Relaxed structures: Pmc21 AlInN2(110) [wurtzite (10-10)] on P63mc CdS(10-10)

3 cells of AlInN2(110) on 4 of CdS(10-10), with [1-10] along [0001]; the film is strained by +3.1% and +1.9% in the plane and −1.6% along its normal. The learned potential PET-MAD placed the film on the substrate, for up to three pairs of terminations. DFT then relaxed up to 6 Å on each side of the interface, with the rest of the substrate held and the rest of the film rigid, and the same atoms of each slab alone.

The interface (42 Al, 48 Cd, 42 In, 84 N and 48 S atoms), relaxed in r2SCAN+rVV10:
264
Lattice="0 6.7608 0 -16.597 0 0 0 0 53.76" pbc="T T F"
S -14.522 4.019 7.318
S -10.373 4.019 7.318
S -6.224 4.019 7.318
S -2.075 4.019 7.318
Cd -14.519 6.305 8.07
Cd -10.37 6.305 8.07
Cd -6.221 6.305 8.07
Cd -2.071 6.305 8.07
Cd -12.447 3.365 8.558
Cd -8.298 3.365 8.558
Cd -4.149 3.365 8.558
Cd 0 3.365 8.558
S -16.595 0.775 8.707
S -12.446 0.775 8.707
S -8.297 0.775 8.707
S -4.147 0.775 8.707
S -12.448 4.176 11.023
S -8.298 4.176 11.023
S -4.149 4.176 11.023
S 0 4.176 11.023
Cd -12.448 6.713 11.126
Cd -8.298 6.713 11.126
Cd -4.149 6.713 11.126
Cd 0 6.713 11.126
S -14.522 0.842 12.25
S -10.373 0.842 12.25
S -6.224 0.842 12.25
S -2.075 0.842 12.25
Cd -14.522 3.383 12.25
Cd -10.373 3.383 12.25
Cd -6.224 3.383 12.25
Cd -2.075 3.383 12.25
Cd -14.522 0.003 14.645
Cd -10.373 0.003 14.645
Cd -6.224 0.003 14.645
Cd -2.075 0.003 14.645
S -14.522 4.223 14.645
S -10.373 4.223 14.645
S -6.224 4.223 14.645
S -2.075 4.223 14.645
S -12.448 0.842 15.843
S -8.299 0.842 15.843
S -4.149 0.842 15.843
S 0 0.842 15.843
Cd -12.448 3.383 15.843
Cd -8.299 3.383 15.843
Cd -4.149 3.383 15.843
Cd 0 3.383 15.843
Cd -12.448 0.003 18.239
Cd -8.299 0.003 18.239
Cd -4.149 0.003 18.239
Cd 0 0.003 18.239
S -12.448 4.223 18.239
S -8.299 4.223 18.239
S -4.149 4.223 18.239
S 0 4.223 18.239
S -14.522 0.842 19.437
S -10.373 0.842 19.437
S -6.224 0.842 19.437
S -2.075 0.842 19.437
Cd -14.522 3.383 19.437
Cd -10.373 3.383 19.437
Cd -6.224 3.383 19.437
Cd -2.075 3.383 19.437
Cd -14.522 0.003 21.832
Cd -10.373 0.003 21.832
Cd -6.224 0.003 21.832
Cd -2.075 0.003 21.832
S -14.522 4.223 21.832
S -10.373 4.223 21.832
S -6.224 4.223 21.832
S -2.075 4.223 21.832
S -4.136 0.954 22.818
Cd -12.424 3.15 22.763
Cd -0.016 3.324 22.89
S -8.284 0.85 22.97
S -12.461 0.723 23.148
S -0.023 0.809 23.06
Cd -8.312 3.394 23.098
Cd -4.147 3.476 23.155
Cd -4.104 6.714 25.065
S -12.486 4.318 25.17
S -0.034 4.218 25.293
Cd -7.992 6.617 25.273
Cd -0.346 6.739 25.439
S -8.479 4.143 25.567
S -4.019 4.215 25.612
Cd -14.492 3.114 25.806
S -6.016 0.889 26.333
S -10.078 0.776 26.421
S -14.696 0.739 26.495
Cd -10.798 3.206 26.569
Cd -6.302 3.4 26.619
Cd -12.374 6.423 26.583
S -2.365 0.8 26.671
Cd -1.82 3.315 26.815
In -4.356 6.636 28.608
N -11.595 3.386 28.789
N -0.7 3.367 28.816
In -15.373 6.602 28.793
In -9.835 6.607 28.752
N -6.162 3.418 28.871
N -12.003 6.439 28.858
Al -15.5 3.221 29.142
Al -4.369 3.271 29.169
N -6.338 6.44 29.214
N -0.778 6.422 29.158
Al -9.844 3.235 29.272
N -14.472 4.722 29.483
N -3.411 4.811 29.498
In -12.561 1.608 29.61
In -6.986 1.583 29.648
Al -12.543 4.836 29.634
N -8.942 4.804 29.587
In -1.522 1.536 29.653
Al -1.483 4.857 29.726
N -9.199 1.619 29.848
N -14.75 1.671 29.823
N -3.716 1.655 29.775
Al -7.002 4.867 29.76
N -12.042 4.773 31.53
Al -15.367 1.584 31.649
Al -4.308 1.579 31.629
N -11.739 1.718 31.643
N -6.521 4.744 31.639
N -0.986 4.743 31.611
In -15.383 4.909 31.579
In -9.828 4.927 31.634
In -4.315 4.939 31.569
Al -9.821 1.563 31.664
N -6.206 1.738 31.699
N -0.672 1.731 31.689
N -14.513 3.107 32.422
N -8.997 3.095 32.424
N -3.466 3.107 32.406
Al -12.593 3.193 32.501
Al -7.06 3.179 32.538
Al -1.541 3.179 32.525
In -12.586 6.677 32.491
In -7.02 6.679 32.481
In -1.505 6.673 32.486
N -14.8 6.743 32.563
N -9.264 6.752 32.589
N -3.735 6.756 32.566
N -12.053 3.121 34.36
N -6.521 3.121 34.36
N -0.989 3.121 34.36
In -15.365 3.2 34.398
In -9.833 3.2 34.398
In -4.3 3.2 34.398
Al -15.374 6.672 34.412
Al -9.842 6.672 34.412
Al -4.31 6.672 34.412
N -11.762 0.04 34.495
N -6.23 0.04 34.495
N -0.698 0.04 34.495
N -14.53 1.4 35.239
N -8.998 1.4 35.239
N -3.466 1.4 35.239
Al -12.61 1.527 35.323
Al -7.077 1.527 35.323
Al -1.545 1.527 35.323
In -12.598 5.001 35.337
In -7.066 5.001 35.337
In -1.534 5.001 35.337
N -14.818 5.08 35.375
N -9.286 5.08 35.375
N -3.753 5.08 35.375
In -15.365 1.539 37.21
N -12.053 1.461 37.171
In -9.833 1.539 37.21
N -6.521 1.461 37.171
In -4.3 1.539 37.21
N -0.989 1.461 37.171
Al -15.374 5.012 37.224
Al -9.842 5.012 37.224
Al -4.31 5.012 37.224
N -11.762 5.14 37.307
N -6.23 5.14 37.307
N -0.698 5.14 37.307
In -12.598 3.341 38.149
In -7.066 3.341 38.149
In -1.534 3.341 38.149
N -14.53 6.5 38.051
N -8.998 6.5 38.051
N -3.466 6.5 38.051
Al -12.61 6.627 38.134
Al -7.077 6.627 38.134
Al -1.545 6.627 38.134
N -14.818 3.419 38.186
N -9.286 3.419 38.186
N -3.753 3.419 38.186
Al -15.374 3.351 40.035
Al -9.842 3.351 40.035
Al -4.31 3.351 40.035
In -15.365 6.639 40.021
N -12.053 6.561 39.983
In -9.833 6.639 40.021
N -6.521 6.561 39.983
In -4.3 6.639 40.021
N -0.989 6.561 39.983
N -11.762 3.48 40.118
N -6.23 3.48 40.118
N -0.698 3.48 40.118
N -14.53 4.84 40.863
N -8.998 4.84 40.863
N -3.466 4.84 40.863
Al -12.61 4.967 40.946
Al -7.077 4.967 40.946
Al -1.545 4.967 40.946
In -12.598 1.68 40.96
In -7.066 1.68 40.96
In -1.534 1.68 40.96
N -14.818 1.758 40.998
N -9.286 1.758 40.998
N -3.753 1.758 40.998
Al -15.348 1.689 42.845
Al -9.816 1.689 42.845
Al -4.283 1.689 42.845
N -12.038 4.894 42.793
N -6.506 4.894 42.793
N -0.973 4.894 42.793
N -11.747 1.798 42.936
N -6.214 1.798 42.936
N -0.682 1.798 42.936
In -15.343 4.958 42.861
In -9.81 4.958 42.861
In -4.278 4.958 42.861
N -14.505 3.163 43.68
N -8.973 3.163 43.68
N -3.441 3.163 43.68
Al -12.605 3.305 43.706
Al -7.072 3.305 43.706
Al -1.54 3.305 43.706
In -12.611 6.755 43.713
In -7.078 6.755 43.713
In -1.546 6.755 43.713
N -14.819 0.094 43.769
N -9.287 0.094 43.769
N -3.755 0.094 43.769
N -11.978 3.243 45.584
N -6.445 3.243 45.584
N -0.913 3.243 45.584
Al -15.3 0.025 45.689
Al -9.768 0.025 45.689
Al -4.236 0.025 45.689
In -15.302 3.251 45.746
In -9.77 3.251 45.746
In -4.238 3.251 45.746
N -11.704 0.127 45.789
N -6.171 0.127 45.789
N -0.639 0.127 45.789
Al -12.694 1.64 46.189
Al -7.162 1.64 46.189
Al -1.629 1.64 46.189
N -14.441 1.476 46.449
N -8.909 1.476 46.449
N -3.377 1.476 46.449
In -12.697 5.102 46.401
In -7.164 5.102 46.401
In -1.632 5.102 46.401
N -14.743 5.166 46.403
N -9.21 5.166 46.403
N -3.678 5.166 46.403

The strained slab of Pmc21 AlInN2(110) [wurtzite (10-10)] alone (42 Al, 42 In and 84 N atoms), relaxed in r2SCAN+rVV10:
168
Lattice="0 6.7608 0 -16.597 0 0 0 0 30.72" pbc="T T F"
N -11.682 3.422 6.577
N -6.149 3.422 6.577
N -0.617 3.422 6.577
N -11.989 6.491 6.647
N -6.456 6.491 6.647
N -0.924 6.491 6.647
In -15.474 6.55 6.633
In -9.942 6.55 6.633
In -4.409 6.55 6.633
Al -15.47 3.253 6.846
Al -9.937 3.253 6.846
Al -4.405 3.253 6.846
N -14.477 4.766 7.25
N -8.945 4.766 7.25
N -3.412 4.766 7.25
In -12.551 1.649 7.289
In -7.019 1.649 7.289
In -1.486 1.648 7.289
Al -12.541 4.867 7.345
Al -7.008 4.867 7.345
Al -1.476 4.867 7.345
N -14.756 1.646 7.455
N -9.224 1.646 7.455
N -3.692 1.646 7.455
Al -15.375 1.582 9.329
Al -9.842 1.582 9.329
Al -4.31 1.582 9.329
N -12.057 4.795 9.273
N -6.525 4.795 9.273
N -0.992 4.795 9.273
In -15.384 4.895 9.317
In -9.852 4.895 9.317
In -4.32 4.895 9.317
N -11.74 1.734 9.361
N -6.207 1.734 9.361
N -0.675 1.734 9.361
N -14.516 3.09 10.099
N -8.983 3.09 10.099
N -3.451 3.09 10.099
Al -12.587 3.202 10.192
Al -7.055 3.202 10.192
Al -1.522 3.202 10.192
In -12.581 6.697 10.173
In -7.049 6.697 10.173
In -1.516 6.697 10.173
N -14.809 6.755 10.248
N -9.277 6.755 10.248
N -3.744 6.755 10.248
N -12.056 3.133 12.041
N -6.524 3.133 12.041
N -0.992 3.133 12.041
In -15.368 3.212 12.08
In -9.836 3.212 12.08
In -4.303 3.212 12.08
Al -15.377 6.685 12.094
Al -9.845 6.685 12.094
Al -4.313 6.685 12.094
N -11.765 0.052 12.177
N -6.233 0.052 12.177
N -0.701 0.052 12.177
N -14.533 1.412 12.921
N -9.001 1.412 12.921
N -3.469 1.412 12.921
Al -12.613 1.54 13.004
Al -7.08 1.54 13.004
Al -1.548 1.54 13.004
In -12.601 5.013 13.019
In -7.069 5.013 13.019
In -1.536 5.013 13.019
N -14.821 5.092 13.056
N -9.289 5.092 13.056
N -3.756 5.092 13.056
N -12.056 1.473 14.853
N -6.524 1.473 14.853
N -0.992 1.473 14.853
In -15.368 1.551 14.891
In -9.836 1.551 14.891
In -4.303 1.551 14.891
Al -15.377 5.024 14.905
Al -9.845 5.024 14.905
Al -4.313 5.024 14.905
N -11.765 5.153 14.989
N -6.233 5.153 14.989
N -0.701 5.153 14.989
N -14.533 6.513 15.733
N -9.001 6.513 15.733
N -3.469 6.513 15.733
In -12.601 3.353 15.83
In -7.069 3.353 15.83
In -1.536 3.353 15.83
Al -12.613 6.64 15.816
Al -7.08 6.64 15.816
Al -1.548 6.64 15.816
N -14.821 3.431 15.868
N -9.289 3.431 15.868
N -3.756 3.431 15.868
Al -15.377 3.363 17.717
Al -9.845 3.363 17.717
Al -4.313 3.363 17.717
N -12.056 6.573 17.665
N -6.524 6.573 17.665
N -0.992 6.573 17.665
In -15.368 6.651 17.703
In -9.836 6.651 17.703
In -4.303 6.651 17.703
N -11.765 3.492 17.8
N -6.233 3.492 17.8
N -0.701 3.492 17.8
N -14.533 4.852 18.544
N -9.001 4.852 18.544
N -3.469 4.852 18.544
In -12.601 1.692 18.642
In -7.069 1.692 18.642
In -1.536 1.692 18.642
Al -12.613 4.979 18.627
Al -7.08 4.979 18.627
Al -1.548 4.979 18.627
N -14.821 1.77 18.68
N -9.289 1.77 18.68
N -3.756 1.77 18.68
Al -15.351 1.701 20.526
Al -9.819 1.701 20.526
Al -4.286 1.701 20.526
N -12.041 4.906 20.475
N -6.509 4.906 20.475
N -0.976 4.906 20.475
In -15.346 4.97 20.543
In -9.813 4.97 20.543
In -4.281 4.97 20.543
N -11.75 1.81 20.617
N -6.217 1.81 20.617
N -0.685 1.81 20.617
In -12.614 0.006 21.395
In -7.081 0.006 21.395
In -1.549 0.006 21.395
N -14.508 3.175 21.362
N -8.976 3.175 21.362
N -3.444 3.175 21.362
Al -12.608 3.317 21.388
Al -7.075 3.317 21.388
Al -1.543 3.317 21.388
N -14.822 0.106 21.451
N -9.29 0.106 21.451
N -3.758 0.106 21.451
N -11.981 3.255 23.266
N -6.448 3.255 23.266
N -0.916 3.255 23.266
Al -15.303 0.037 23.371
Al -9.771 0.037 23.371
Al -4.239 0.037 23.371
In -15.305 3.263 23.428
In -9.773 3.263 23.428
In -4.241 3.263 23.428
N -11.707 0.139 23.471
N -6.174 0.139 23.471
N -0.642 0.139 23.471
Al -12.697 1.652 23.871
Al -7.165 1.652 23.871
Al -1.632 1.652 23.871
N -14.444 1.488 24.131
N -8.912 1.488 24.131
N -3.38 1.488 24.131
In -12.7 5.114 24.082
In -7.167 5.114 24.082
In -1.635 5.114 24.082
N -14.746 5.178 24.085
N -9.213 5.178 24.085
N -3.681 5.178 24.085
